Relaxed crystal structures

NiOsBe2 (Fm-3m), relaxed in r2SCAN:
{"group": "Fm-3m", "cell": {"a": 5.397}, "sites": [["Ni", "4a", 0, 0, 0], ["Be", "8c", 0.25, 0.25, 0.25], ["Os", "4b", 0.5, 0.5, 0.5]]}

NiIrZn2 (Fm-3m), relaxed in r2SCAN:
{"group": "Fm-3m", "cell": {"a": 5.876}, "sites": [["Ni", "4a", 0, 0, 0], ["Zn", "8c", 0.25, 0.25, 0.25], ["Ir", "4b", 0.5, 0.5, 0.5]]}
